Relaxed structures from a DFT study of these cases:
- Sn on Ga's site with added H near the interface of amorphous SiO2 on amorphous InGaZnO4
- Sn on Ga's site near the interface of amorphous SiO2 on amorphous InGaZnO4

They can include metastable forms and reference structures, such as a clean host or a free molecule. Learned potentials proposed many of the starting structures, and made any amorphous part.

A periodic cell (Ga19HIn20O150Si35SnZn20, charge +2), relaxed in r2SCAN:
246
Lattice="11 0 0 0 11 0 0 0 26.3236" pbc="T T T"
Si 9.337 10.12 0.069
O 7.646 9.935 0.245
O 4.701 10.236 0.254
O 9.759 0.582 0.446
O 6.726 1.861 0.386
Zn 0.561 5.735 0.431
O 1.615 7.457 0.531
Zn 8.826 2.172 0.584
O 4.662 3.727 0.56
O 2.137 2.519 0.698
Ga 6.297 0.145 0.775
O 2.035 10.414 0.832
In 5.443 5.725 0.889
O 9.656 5.975 0.85
O 10.126 9.091 1.083
O 6.725 7.381 1.306
In 8.907 7.556 1.787
Ga 0.956 8.815 1.832
Zn 2.971 3.888 1.955
O 8.997 3.318 2.11
O 1.064 4.771 2.149
In 1.852 1.068 2.192
Zn 4.447 9.5 2.495
O 6.043 10.791 2.535
O 4.269 5.443 2.641
Ga 10.64 3.689 2.785
O 2.626 8.522 2.82
O 5.928 2.814 3.129
O 10.866 7.543 3.065
O 0.675 10.292 3.179
O 0.387 2.09 3.284
O 3.456 10.993 3.325
O 3.106 2.565 3.432
Zn 7.808 2.582 3.396
Zn 6.544 7.411 3.468
O 8.159 8.549 3.498
O 6.962 5.56 3.735
Zn 3.555 7.026 3.683
Ga 5.451 4.458 3.759
Zn 0.787 5.973 3.789
Zn 7.472 10.331 3.827
O 8.511 0.939 4.15
In 5.045 1.178 4.051
O 5.022 8.322 4.113
Ga 2.207 9.915 4.177
O 10.261 4.675 4.387
In 10.589 0.648 4.588
In 9.837 8.238 4.774
O 2.343 6.204 4.926
Ga 2.536 2.198 5.161
In 8.279 5.024 5.314
O 6.277 10.886 5.309
O 1.678 0.552 5.426
O 4.74 4.619 5.432
O 7.248 3.226 5.509
O 2.613 9.053 5.707
O 9.93 10.008 5.743
O 4.213 1.815 5.93
Zn 5.154 9.312 5.89
O 8.523 6.992 5.985
O 1.788 3.597 6.11
Zn 10.845 3.7 6.071
O 0.146 7.216 6.119
O 10.1 1.919 6.213
In 7.93 1.299 6.293
Ga 3.092 4.971 6.265
H 7.07 7.534 6.505
Ga 1.911 7.561 6.492
Ga 5.591 3.544 6.75
O 6.373 8.006 7.055
O 9.465 4.711 7.184
In 2.139 10.526 7.31
O 2.927 6.383 7.441
O 4.328 10.108 7.509
O 6.193 1.926 7.566
Sn 9.894 6.66 7.577
Ga 4.654 0.919 7.742
O 6.626 4.908 7.691
Zn 9.944 10.077 7.677
O 3.952 3.978 7.781
O 7.926 10.777 7.906
Zn 10.55 1.811 8.202
O 1.595 8.653 8.215
Ga 7.457 9.014 8.192
O 0.386 0.081 8.366
O 2.898 1.278 8.399
O 8.65 2.227 8.377
O 9.204 8.351 8.378
Ga 2.582 3.093 8.61
Ga 7.964 3.94 8.621
Zn 5.566 6.296 8.56
O 0.737 3.282 8.859
O 0.333 6.159 8.864
Ga 7.151 1.197 9.289
In 2.302 7.008 9.42
O 4.439 7.545 9.478
O 5.285 0.571 9.61
Ga 10.783 4.617 9.74
O 8.931 5.048 9.798
O 6.867 3.07 9.942
O 6.872 8.908 9.899
In 4.822 9.529 9.896
Zn 0.942 9.621 9.958
O 3.357 3.084 10.383
Zn 5.198 3.734 10.595
O 6.112 5.723 10.607
O 3.229 5.706 10.748
O 2.897 10.084 10.721
O 10.35 10.323 10.762
O 7.838 0.574 10.911
In 3.076 1.097 10.908
O 1.373 8.039 11.137
In 8.463 9.517 11.144
O 9.791 2.58 11.345
Ga 7.892 5.757 11.262
O 0.478 4.962 11.393
Ga 4.68 6.636 11.426
Zn 2.314 4.25 11.589
Ga 10.548 0.912 11.716
O 8.86 7.259 11.711
O 1.253 1.618 11.878
In 7.781 2.484 11.863
O 4.755 8.438 12.058
O 5.665 2.537 12.253
In 0.204 6.885 12.413
O 7.681 4.516 12.609
Zn 10.473 3.859 12.667
In 2.682 8.923 12.77
O 3.563 1.127 12.987
O 4.561 5.6 13.127
O 7.611 9.423 13.054
O 9.893 0.065 13.301
O 2.206 6.842 13.441
O 5.894 0.125 13.521
Si 5.069 1.524 13.453
O 2.39 4.134 13.514
O 10.411 8.422 13.634
Ga 5.75 9.14 13.567
O 10.194 5.538 13.68
Zn 8.523 7.787 13.661
O 1.355 10.231 13.725
Zn 7.862 0.154 13.935
Si 3.097 5.563 13.948
In 1.842 1.967 13.957
In 6.042 4.192 13.984
O 8.176 2.064 14.055
O 10.809 2.659 14.13
Si 10.81 9.932 14.076
O 6.539 7.613 14.402
O 4.061 9.202 14.507
O 5.142 2.489 14.717
Si 9.439 2.543 14.998
Si 9.742 5.457 15.231
O 8.63 6.658 15.445
O 9.06 4.028 15.534
O 3.419 5.625 15.525
O 6.397 5.222 15.649
O 10.326 10.066 15.634
Si 6.961 6.691 15.676
O 2.122 1.991 15.924
O 0.032 5.672 16.148
Si 4.033 9.664 16.088
O 9.704 1.56 16.242
O 5.381 10.55 16.244
O 7.878 10.77 16.413
O 2.722 10.494 16.496
Si 9.489 0.009 16.642
Si 3.575 5.077 17.046
Si 2.449 0.989 17.116
O 4.382 3.7 17.05
O 6.619 7.403 17.074
O 4.189 8.429 17.102
Si 6.491 0.152 17.236
O 6.289 1.747 17.392
O 2.075 4.902 17.652
Si 0.57 5.49 17.654
Si 4.942 2.494 17.941
Si 5.221 7.474 17.901
O 3.765 1.384 17.998
O 4.435 6.074 17.996
O 1.223 0.947 18.166
O 9.903 10.744 18.167
O 0.566 6.983 18.284
O 10.562 4.535 18.489
O 6.462 10.481 18.711
Si 10.899 0.708 19.03
O 10.043 2.059 19.292
O 5.694 8.046 19.348
O 5.336 3.072 19.409
O 2.595 8.077 19.617
Si 1.138 7.374 19.729
Si 10.322 3.569 19.764
Si 5.842 9.578 19.901
O 4.318 9.96 20.317
O 0.291 0.036 20.435
O 3.114 4.042 20.413
O 0.149 8.406 20.483
O 1.296 6.028 20.598
O 0.647 3.505 20.678
Si 4.691 3.852 20.65
O 9.097 4.128 20.699
O 5.281 5.354 20.863
Si 3.322 8.814 20.87
Si 1.761 4.572 21.088
Si 0.605 9.729 21.312
O 6.679 9.713 21.271
O 2.169 9.568 21.717
O 4.056 7.657 21.764
O 4.927 3.006 22.01
Si 5.019 6.395 22.069
Si 8.807 3.941 22.276
O 7.51 3.028 22.529
O 6.479 6.946 22.46
O 1.929 4.696 22.691
O 10.81 9.831 22.696
O 6.035 0.809 22.821
Si 6.72 10.346 22.779
O 8.898 8.02 22.86
Si 6.075 2.405 22.961
O 10.148 3.36 22.963
O 8.54 5.376 23.093
O 8.306 10.602 23.054
O 4.39 5.54 23.328
Si 7.853 6.87 23.251
Si 9.415 9.484 23.37
Si 2.948 5.013 23.883
O 6.088 9.401 23.92
O 5.744 2.824 24.498
Si 10.608 3.351 24.517
O 0.775 2.257 24.756
O 2.999 3.641 24.764
O 2.422 6.279 24.78
O 7.59 6.921 24.875
O 9.661 9.46 24.961
O 10.976 4.838 25.093
O 2.874 9.053 25.11
O 3.037 0.878 25.18
O 9.175 3.105 25.284
Si 2.265 2.329 25.406
In 8.742 5.187 25.539
Si 2.814 7.535 25.725
In 6.245 8.419 25.685
Si 3.138 10.436 25.945
Si 5.947 3.169 26.053
O 6.901 4.501 26.248
O 4.386 7.274 26.212

A periodic cell (Ga19HIn20O150Si35SnZn20), relaxed in r2SCAN:
246
Lattice="11 0 0 0 11 0 0 0 26.3236" pbc="T T T"
O 6.851 4.58 0.032
O 4.728 10.334 0.033
Si 9.294 10.107 0.095
O 7.603 10.003 0.178
O 9.751 0.583 0.398
O 6.683 1.927 0.426
Zn 0.447 5.835 0.518
O 1.529 7.528 0.523
Zn 8.819 2.168 0.567
O 4.602 3.809 0.564
Ga 6.244 0.182 0.724
O 2.139 2.539 0.702
O 2.092 10.461 0.818
In 5.371 5.84 0.963
O 9.553 6.086 0.977
O 6.631 7.496 1.144
O 9.978 9.085 1.184
In 8.615 7.605 1.902
Ga 0.894 8.777 1.905
Zn 2.98 3.913 1.959
O 9.004 3.353 2.074
O 1.054 4.796 2.138
In 1.89 1.052 2.184
O 6.011 10.804 2.487
O 4.244 5.473 2.703
Zn 4.576 9.414 2.736
Ga 10.649 3.692 2.776
O 2.672 8.508 2.856
O 5.902 2.924 3.113
O 10.923 7.552 3.118
O 0.69 10.297 3.14
O 0.38 2.078 3.208
Zn 7.775 2.623 3.332
O 3.082 2.554 3.411
O 3.487 10.966 3.374
O 8.099 8.571 3.658
Ga 5.498 4.574 3.815
Zn 0.801 5.96 3.813
Zn 3.59 7.042 3.807
Zn 7.452 10.363 3.802
O 6.963 5.698 3.9
In 5.031 1.254 4.008
O 8.485 0.989 4.076
Ga 2.195 9.903 4.175
O 5.067 8.273 4.317
O 10.326 4.626 4.408
In 10.564 0.705 4.544
In 9.901 8.248 4.803
Zn 6.787 7.467 4.873
O 2.305 6.218 4.984
Ga 2.52 2.211 5.154
In 8.377 4.967 5.331
O 6.238 10.96 5.259
O 1.641 0.587 5.386
O 7.211 3.242 5.479
O 4.697 4.656 5.469
O 2.419 9.054 5.744
O 9.936 10.073 5.671
O 4.204 1.876 5.889
O 8.524 6.989 5.853
Zn 5.114 9.404 5.972
In 7.881 1.343 6.237
O 10.055 1.947 6.202
O 1.815 3.589 6.17
Zn 10.868 3.727 6.199
Ga 3.066 5.004 6.302
O 0.025 7.221 6.281
Ga 1.775 7.574 6.61
Ga 5.594 3.594 6.75
O 6.297 8.091 6.965
O 9.457 4.718 7.218
In 2.039 10.558 7.292
O 6.131 1.949 7.542
O 2.769 6.337 7.506
O 4.236 10.18 7.506
Zn 9.915 10.274 7.582
Ga 4.567 0.994 7.684
O 6.598 4.908 7.685
Sn 9.65 6.756 7.731
O 7.841 10.881 7.802
O 3.974 3.967 7.902
Ga 7.451 9.081 7.982
O 2.815 1.304 8.256
Zn 10.445 1.86 8.25
O 1.64 8.699 8.297
O 0.348 0.173 8.391
O 8.57 2.271 8.389
O 9.251 8.664 8.351
Zn 5.975 6.688 8.496
Ga 2.48 3.063 8.567
Ga 7.955 4.002 8.619
H 8.081 6.587 8.569
O 0.665 3.35 8.779
O 0.213 6.296 8.97
Ga 7.036 1.277 9.233
In 2.332 6.976 9.468
O 4.43 7.578 9.467
O 5.162 0.642 9.605
Ga 10.816 4.681 9.743
O 6.827 8.972 9.711
In 4.766 9.571 9.752
O 6.686 3.172 9.888
Zn 4.963 4.097 9.874
O 8.98 4.763 9.995
Zn 0.972 9.617 9.976
O 3.271 3.03 10.317
O 6.279 5.961 10.501
O 3.473 5.563 10.628
O 7.781 0.613 10.809
O 2.906 10.114 10.756
O 10.407 10.303 10.827
In 8.466 9.542 10.882
In 3.253 1.108 11.006
O 1.454 7.997 11.156
Ga 7.97 5.77 11.251
O 9.813 2.476 11.415
O 0.6 4.932 11.388
Ga 4.795 6.684 11.366
Zn 2.431 4.233 11.593
O 9.006 7.24 11.647
In 7.75 2.579 11.725
Ga 10.647 0.872 11.793
O 1.347 1.585 11.952
O 4.784 8.449 12.063
O 5.74 2.443 12.354
In 0.216 6.863 12.39
Zn 10.55 3.8 12.626
O 7.673 4.55 12.595
In 2.739 8.911 12.771
O 7.629 9.419 12.802
O 3.649 1.055 13.099
O 4.622 5.666 13.112
O 9.979 0.027 13.37
O 2.24 6.826 13.432
O 2.511 4.127 13.518
Zn 8.555 7.85 13.55
Ga 5.808 9.156 13.526
Zn 7.966 0.173 13.628
Si 5.161 1.483 13.56
O 10.242 5.473 13.648
O 5.985 0.077 13.652
O 10.445 8.364 13.684
O 1.407 10.143 13.79
In 6.039 4.154 13.914
Si 3.172 5.585 13.938
In 1.926 1.99 13.995
O 8.245 2.054 13.99
O 10.884 2.652 14.148
Si 10.863 9.864 14.136
O 6.69 7.724 14.411
O 4.123 9.186 14.526
O 5.178 2.477 14.808
Si 9.481 2.505 14.963
Si 9.778 5.411 15.195
O 8.687 6.615 15.433
O 9.099 3.986 15.525
O 6.388 5.268 15.547
O 3.462 5.643 15.528
Si 7.034 6.699 15.639
O 10.355 9.997 15.687
O 2.14 1.992 15.974
O 0.072 5.635 16.12
Si 4.085 9.674 16.09
O 9.737 1.516 16.213
O 5.391 10.602 16.284
O 2.763 10.487 16.516
O 7.906 10.738 16.508
Si 9.51 10.978 16.652
Si 3.618 5.106 17.049
Si 2.495 0.977 17.144
O 4.41 3.722 17.089
O 6.683 7.374 17.063
O 4.261 8.445 17.112
Si 6.523 0.179 17.259
O 6.338 1.78 17.426
Si 0.593 5.497 17.63
O 2.114 4.953 17.662
Si 5.293 7.483 17.895
O 3.811 1.389 18.018
Si 4.978 2.507 17.959
O 4.484 6.096 18.006
O 1.292 0.921 18.225
O 9.96 10.733 18.177
O 0.543 6.995 18.26
O 10.598 4.537 18.481
O 6.455 10.528 18.742
Si 10.936 0.701 19.039
O 10.084 2.059 19.268
O 5.756 8.066 19.346
O 5.346 3.069 19.445
O 2.571 8.111 19.583
Si 10.338 3.569 19.748
Si 1.123 7.391 19.701
Si 5.856 9.6 19.91
O 4.323 9.95 20.323
O 3.112 4.037 20.437
O 0.276 0.045 20.469
O 0.136 8.41 20.48
O 1.306 6.04 20.558
O 0.645 3.521 20.691
Si 4.689 3.845 20.681
O 9.093 4.101 20.666
O 5.277 5.346 20.886
Si 3.305 8.817 20.85
Si 1.757 4.594 21.089
Si 0.589 9.726 21.327
O 6.701 9.791 21.268
O 4.018 7.642 21.727
O 2.159 9.566 21.709
O 4.916 3.008 22.047
Si 5.001 6.408 22.072
Si 8.791 3.974 22.25
O 6.452 6.991 22.43
O 7.504 3.046 22.517
O 1.903 4.754 22.686
O 10.807 9.819 22.718
O 8.878 8.049 22.845
Si 6.731 10.379 22.793
O 6.052 0.845 22.905
Si 6.08 2.446 23.009
O 10.128 3.432 22.98
O 8.511 5.421 22.982
O 8.313 10.617 23.112
Si 7.833 6.888 23.217
O 4.359 5.582 23.343
Si 9.414 9.482 23.412
O 6.063 9.376 23.847
Si 2.905 5.079 23.895
O 5.765 2.922 24.532
Si 10.533 3.458 24.551
O 2.344 6.353 24.75
O 0.703 2.375 24.805
O 2.949 3.705 24.767
O 7.561 6.922 24.828
O 9.674 9.421 24.999
O 2.949 0.937 25.107
O 10.865 4.95 25.146
O 2.804 9.107 25.071
O 9.093 3.191 25.296
Si 2.214 2.388 25.41
In 6.171 8.466 25.639
In 8.674 5.277 25.656
Si 2.734 7.601 25.715
Si 3.127 10.498 25.886
Si 5.915 3.251 26.108
O 4.285 7.315 26.201

A periodic cell (Ga19HIn20O150Si35SnZn20, charge +1, net moment 1 μB), relaxed in r2SCAN:
246
Lattice="11 0 0 0 11 0 0 0 26.3236" pbc="T T T"
Si 9.342 10.126 0.063
O 7.654 9.957 0.238
O 4.715 10.259 0.222
O 9.779 0.594 0.401
O 6.737 1.872 0.379
Zn 0.569 5.745 0.436
O 1.618 7.47 0.522
Zn 8.835 2.172 0.586
O 4.663 3.727 0.556
O 2.137 2.529 0.698
Ga 6.298 0.157 0.778
O 2.05 10.428 0.828
In 5.438 5.736 0.904
O 9.67 5.985 0.857
O 10.129 9.104 1.083
O 6.73 7.393 1.296
In 8.918 7.564 1.804
Ga 0.958 8.821 1.84
Zn 2.962 3.9 1.968
O 8.994 3.329 2.101
O 1.065 4.78 2.147
In 1.859 1.074 2.199
Zn 4.459 9.494 2.523
O 6.042 10.793 2.534
O 4.249 5.439 2.643
Ga 10.638 3.699 2.783
O 2.627 8.526 2.825
O 5.923 2.817 3.128
O 10.874 7.558 3.066
O 0.681 10.303 3.177
O 0.378 2.094 3.271
O 3.461 10.996 3.33
O 3.098 2.57 3.44
Zn 7.805 2.596 3.397
Zn 6.549 7.42 3.469
O 8.159 8.562 3.505
O 6.957 5.563 3.724
Zn 3.556 7.027 3.689
Ga 5.447 4.463 3.759
Zn 0.785 5.982 3.793
Zn 7.471 10.339 3.836
O 8.509 0.952 4.146
In 5.048 1.183 4.061
O 5.022 8.318 4.131
Ga 2.208 9.921 4.182
O 10.267 4.683 4.387
In 10.586 0.657 4.586
In 9.834 8.246 4.786
O 2.339 6.212 4.936
Ga 2.534 2.205 5.172
In 8.281 5.039 5.308
O 6.274 10.887 5.319
O 1.674 0.559 5.429
O 4.738 4.621 5.435
O 7.245 3.235 5.517
O 2.624 9.066 5.716
O 9.934 10.022 5.75
O 4.207 1.811 5.941
Zn 5.148 9.313 5.902
O 8.517 7.006 6
O 1.792 3.602 6.133
Zn 10.844 3.713 6.075
O 0.145 7.226 6.134
O 10.103 1.929 6.215
In 7.93 1.306 6.294
Ga 3.095 4.98 6.272
H 7.062 7.53 6.514
Ga 1.913 7.569 6.493
Ga 5.604 3.559 6.755
O 6.363 7.998 7.069
O 9.462 4.717 7.195
In 2.135 10.538 7.314
O 2.941 6.399 7.445
O 4.336 10.114 7.537
O 6.193 1.935 7.576
Sn 9.889 6.674 7.596
Ga 4.651 0.934 7.745
O 6.631 4.922 7.694
Zn 9.941 10.092 7.68
O 3.961 3.989 7.791
O 7.916 10.79 7.918
Zn 10.554 1.821 8.2
O 1.604 8.664 8.224
Ga 7.455 9.021 8.188
O 0.387 0.09 8.38
O 2.896 1.287 8.41
O 8.655 2.233 8.386
O 9.206 8.374 8.41
Zn 5.57 6.322 8.541
Ga 2.582 3.105 8.607
Ga 7.983 3.956 8.608
O 0.74 3.285 8.875
O 0.342 6.167 8.878
Ga 7.15 1.211 9.29
In 2.304 7.011 9.424
O 4.44 7.551 9.491
O 5.272 0.6 9.632
Ga 10.791 4.623 9.747
O 8.939 5.048 9.814
O 6.874 3.091 9.941
O 6.858 8.919 9.894
In 4.812 9.546 9.866
Zn 0.95 9.633 9.954
O 3.364 3.101 10.385
Zn 5.202 3.76 10.571
O 6.12 5.736 10.615
O 2.899 10.093 10.732
O 3.231 5.721 10.766
O 10.363 10.327 10.78
O 7.843 0.589 10.92
In 3.105 1.108 10.899
O 1.374 8.05 11.144
In 8.469 9.517 11.105
Ga 7.899 5.769 11.26
O 9.806 2.587 11.36
O 0.486 4.969 11.404
Ga 4.688 6.657 11.417
Zn 2.321 4.256 11.592
Ga 10.565 0.919 11.716
O 8.876 7.266 11.713
In 7.79 2.515 11.847
O 1.27 1.622 11.885
O 4.759 8.45 12.067
O 5.676 2.558 12.259
In 0.203 6.895 12.409
O 7.693 4.536 12.619
Zn 10.489 3.865 12.676
In 2.687 8.934 12.759
O 3.58 1.139 12.99
O 7.615 9.431 13.02
O 4.567 5.625 13.138
O 9.915 0.081 13.314
O 5.909 0.142 13.529
Si 5.084 1.542 13.455
O 2.402 4.145 13.522
O 2.204 6.856 13.453
O 10.416 8.43 13.647
Ga 5.759 9.16 13.558
O 10.202 5.545 13.686
Zn 8.528 7.807 13.653
O 1.369 10.233 13.743
Zn 7.889 0.177 13.843
In 1.856 1.974 13.953
In 6.043 4.211 13.972
Si 3.102 5.579 13.95
O 8.189 2.078 14.051
O 10.825 2.672 14.149
Si 10.822 9.938 14.087
O 6.563 7.651 14.421
O 4.072 9.219 14.511
O 5.153 2.505 14.722
Si 9.447 2.549 15.002
Si 9.748 5.462 15.234
O 9.067 4.033 15.544
O 3.42 5.64 15.531
O 8.642 6.665 15.456
O 6.398 5.242 15.641
O 10.335 10.071 15.645
Si 6.975 6.706 15.68
O 2.137 1.993 15.924
Si 4.045 9.674 16.088
O 9.702 1.565 16.25
O 0.041 5.674 16.151
O 5.386 10.567 16.256
O 2.733 10.496 16.512
O 7.888 10.761 16.454
Si 9.495 0.012 16.651
Si 3.583 5.088 17.047
Si 2.464 0.996 17.117
O 4.392 3.712 17.054
O 6.635 7.403 17.088
O 4.205 8.435 17.099
Si 6.5 0.162 17.247
O 6.304 1.761 17.396
O 2.084 4.91 17.66
Si 0.578 5.494 17.654
Si 4.955 2.505 17.94
Si 5.232 7.481 17.904
O 3.779 1.396 18
O 4.441 6.084 18.003
O 1.242 0.964 18.175
O 9.929 10.746 18.172
O 0.569 6.988 18.284
O 10.571 4.538 18.491
O 6.453 10.502 18.727
Si 10.918 0.714 19.033
O 10.056 2.061 19.296
O 5.346 3.081 19.41
O 5.697 8.058 19.352
O 2.598 8.084 19.616
Si 1.141 7.381 19.727
Si 10.331 3.572 19.765
Si 5.842 9.588 19.909
O 4.317 9.964 20.329
O 0.311 0.042 20.439
O 3.123 4.053 20.411
O 0.152 8.413 20.48
O 1.3 6.034 20.596
O 0.658 3.511 20.676
Si 4.7 3.857 20.653
O 9.103 4.128 20.694
O 5.295 5.355 20.865
Si 3.326 8.812 20.875
Si 1.769 4.58 21.088
Si 0.611 9.732 21.316
O 6.684 9.721 21.273
O 2.172 9.56 21.725
O 4.058 7.652 21.761
O 4.931 3.002 22.007
Si 5.028 6.396 22.073
Si 8.81 3.946 22.273
O 7.513 3.03 22.519
O 6.485 6.953 22.458
O 1.936 4.704 22.687
O 10.814 9.835 22.696
O 6.042 0.812 22.826
O 8.902 8.026 22.843
Si 6.729 10.349 22.785
Si 6.081 2.409 22.964
O 10.151 3.365 22.96
O 8.316 10.609 23.049
O 8.543 5.383 23.071
Si 7.861 6.875 23.248
O 4.396 5.538 23.326
Si 9.417 9.484 23.371
Si 2.949 5.027 23.885
O 6.105 9.394 23.915
O 5.75 2.835 24.495
Si 10.61 3.366 24.518
O 0.778 2.274 24.751
O 2.997 3.658 24.766
O 2.422 6.306 24.757
O 7.607 6.927 24.868
O 9.659 9.448 24.959
O 10.981 4.853 25.085
O 2.877 9.07 25.102
O 3.035 0.894 25.169
O 9.177 3.119 25.283
Si 2.265 2.342 25.409
In 8.744 5.199 25.56
Si 2.817 7.552 25.718
In 6.252 8.428 25.698
Si 3.147 10.452 25.94
Si 5.951 3.179 26.055
O 6.897 4.515 26.241
O 4.384 7.278 26.201

A periodic cell (Ga19HIn20O150Si35SnZn20, charge +2), relaxed in r2SCAN:
246
Lattice="11 0 0 0 11 0 0 0 26.3236" pbc="T T T"
Si 9.347 10.11 0.086
O 7.656 9.915 0.257
O 4.712 10.218 0.256
O 6.735 1.847 0.393
Zn 0.568 5.715 0.444
O 9.76 0.568 0.492
O 1.623 7.438 0.538
Zn 8.838 2.167 0.6
O 4.672 3.711 0.567
O 2.152 2.499 0.706
Ga 6.307 0.128 0.776
O 2.047 10.394 0.834
In 5.45 5.708 0.897
O 9.662 5.955 0.855
O 10.136 9.068 1.088
O 6.729 7.363 1.321
In 8.911 7.537 1.785
Ga 0.966 8.792 1.836
Zn 2.979 3.871 1.966
O 9.011 3.313 2.131
In 1.853 1.046 2.196
O 1.072 4.75 2.163
Zn 4.455 9.476 2.5
O 6.053 10.768 2.536
O 4.285 5.422 2.659
Ga 10.655 3.668 2.812
O 2.642 8.497 2.825
O 5.94 2.798 3.139
O 10.883 7.509 3.066
O 0.685 10.268 3.175
O 0.396 2.065 3.299
O 3.462 10.976 3.323
Zn 7.82 2.566 3.405
O 3.099 2.56 3.452
Zn 6.558 7.389 3.48
O 8.174 8.526 3.502
Zn 3.559 7.004 3.7
Ga 5.465 4.439 3.777
O 6.975 5.541 3.769
Zn 0.799 5.945 3.811
Zn 7.489 10.308 3.825
In 5.061 1.151 4.043
O 5.032 8.296 4.128
O 8.521 0.922 4.156
Ga 2.212 9.894 4.177
O 10.303 4.625 4.439
In 10.596 0.632 4.602
In 9.857 8.203 4.772
O 2.363 6.149 4.941
Ga 2.553 2.164 5.177
In 8.309 5.01 5.336
O 6.289 10.857 5.304
O 1.681 0.525 5.42
O 7.263 3.216 5.525
O 4.748 4.579 5.457
O 2.616 9.016 5.701
O 9.983 9.97 5.73
O 4.236 1.789 5.908
Zn 5.157 9.294 5.887
O 8.54 6.986 6.001
O 0.165 7.171 6.119
Zn 10.867 3.658 6.159
In 7.928 1.279 6.295
O 10.091 1.881 6.256
O 1.851 3.532 6.252
Ga 3.128 4.954 6.288
Ga 1.921 7.533 6.52
H 7.129 7.506 6.539
Ga 5.646 3.552 6.768
O 6.415 7.969 7.091
O 9.472 4.707 7.201
In 2.126 10.477 7.304
O 2.965 6.353 7.453
O 4.354 10.083 7.5
O 6.192 1.897 7.556
Sn 9.923 6.649 7.601
Ga 4.631 0.907 7.695
O 6.646 4.953 7.674
Zn 9.961 10.045 7.654
O 4.03 3.916 7.896
O 7.981 10.779 7.867
O 1.602 8.611 8.207
Ga 7.486 9.047 8.191
O 2.863 1.235 8.274
Zn 10.465 1.736 8.274
O 0.381 0.039 8.388
O 8.598 2.261 8.44
O 9.218 8.334 8.397
Ga 2.482 3.015 8.489
Zn 5.711 6.502 8.544
Ga 7.955 3.991 8.648
O 0.653 3.243 8.808
O 0.385 6.118 8.855
Ga 7.058 1.292 9.303
In 2.352 6.967 9.436
O 4.412 7.616 9.476
O 5.216 0.62 9.604
Ga 10.803 4.59 9.753
O 8.967 5.066 9.808
O 6.709 3.196 9.909
O 6.87 8.984 9.884
In 4.807 9.577 9.905
Zn 4.938 3.992 9.989
Zn 0.949 9.627 9.979
O 3.214 3.03 10.285
O 6.259 5.993 10.507
O 3.483 5.558 10.618
O 2.875 10.116 10.743
O 10.365 10.37 10.796
O 7.787 0.649 10.886
In 3.107 1.119 10.98
O 1.419 8.004 11.105
In 8.462 9.599 11.124
Ga 7.951 5.833 11.261
O 9.77 2.609 11.36
O 0.548 4.971 11.38
Ga 4.776 6.674 11.423
Zn 2.381 4.249 11.569
O 8.958 7.31 11.706
Ga 10.559 0.957 11.767
In 7.721 2.579 11.822
O 1.261 1.654 11.931
O 4.767 8.479 12.059
O 5.678 2.512 12.325
In 0.19 6.91 12.392
O 7.665 4.588 12.581
Zn 10.52 3.868 12.662
In 2.701 8.939 12.786
O 3.578 1.102 13.044
O 7.626 9.457 13.02
O 4.587 5.673 13.116
O 9.906 0.082 13.332
O 2.219 6.856 13.407
Si 5.087 1.52 13.514
O 2.449 4.156 13.492
O 5.907 0.115 13.603
Ga 5.764 9.167 13.581
O 10.222 5.54 13.669
Zn 8.546 7.84 13.656
O 10.442 8.433 13.663
O 1.372 10.238 13.731
Zn 7.88 0.199 13.909
In 6.008 4.174 13.933
Si 3.126 5.598 13.935
In 1.872 2.005 13.993
O 8.192 2.105 14.034
O 10.829 2.68 14.141
Si 10.831 9.945 14.1
O 6.571 7.648 14.383
O 4.069 9.197 14.526
O 5.113 2.494 14.775
Si 9.446 2.564 14.994
Si 9.754 5.472 15.219
O 8.637 6.669 15.422
O 9.076 4.047 15.538
O 3.429 5.643 15.516
O 6.395 5.228 15.584
Si 6.967 6.692 15.642
O 10.351 10.08 15.657
O 2.107 2.017 15.963
O 0.037 5.699 16.146
Si 4.038 9.672 16.103
O 9.702 1.575 16.237
O 5.387 10.55 16.274
O 7.889 10.774 16.426
O 2.73 10.513 16.5
Si 9.497 0.026 16.65
Si 3.582 5.088 17.039
O 6.615 7.393 17.045
Si 2.458 1.001 17.137
O 4.39 3.713 17.059
O 4.186 8.437 17.119
Si 6.505 0.158 17.25
O 6.303 1.754 17.401
O 2.08 4.916 17.64
Si 0.576 5.503 17.649
Si 4.956 2.505 17.941
Si 5.231 7.477 17.894
O 3.778 1.397 18.01
O 4.44 6.081 17.996
O 1.242 0.945 18.198
O 9.91 10.762 18.175
O 0.576 6.99 18.293
O 10.572 4.545 18.489
O 6.485 10.492 18.729
Si 10.906 0.716 19.046
O 10.052 2.07 19.299
O 5.721 8.047 19.337
O 5.353 3.082 19.411
O 2.609 8.076 19.626
Si 1.15 7.377 19.736
Si 10.334 3.581 19.764
Si 5.862 9.573 19.903
O 4.337 9.954 20.32
O 3.128 4.051 20.417
O 0.283 0.043 20.455
O 0.163 8.412 20.49
O 1.307 6.034 20.612
O 0.66 3.512 20.678
Si 4.706 3.856 20.653
O 9.113 4.139 20.708
O 5.298 5.356 20.872
Si 3.337 8.815 20.875
Si 1.774 4.576 21.092
Si 0.617 9.733 21.32
O 6.693 9.698 21.28
O 2.184 9.576 21.718
O 4.07 7.658 21.773
O 4.94 3.005 22.012
Si 5.031 6.394 22.079
Si 8.821 3.939 22.282
O 7.522 3.027 22.533
O 6.491 6.942 22.479
O 1.939 4.685 22.697
O 10.83 9.822 22.711
O 6.05 0.804 22.819
Si 6.735 10.34 22.783
O 8.913 8.016 22.881
Si 6.088 2.4 22.96
O 10.159 3.351 22.972
O 8.553 5.37 23.11
O 8.321 10.598 23.057
O 4.399 5.534 23.336
Si 7.866 6.866 23.266
Si 9.431 9.483 23.381
Si 2.959 4.999 23.887
O 6.104 9.402 23.931
O 5.757 2.813 24.502
Si 10.62 3.334 24.526
O 0.786 2.24 24.766
O 3.01 3.625 24.769
O 2.431 6.261 24.79
O 7.601 6.914 24.891
O 9.678 9.473 24.972
O 10.987 4.819 25.104
O 2.885 9.034 25.114
O 3.049 0.862 25.185
O 9.187 3.084 25.294
Si 2.277 2.313 25.412
In 8.752 5.17 25.539
Si 2.823 7.517 25.731
In 6.249 8.407 25.691
Si 3.149 10.418 25.948
Si 5.958 3.155 26.057
O 4.394 7.257 26.221
O 6.912 4.485 26.256
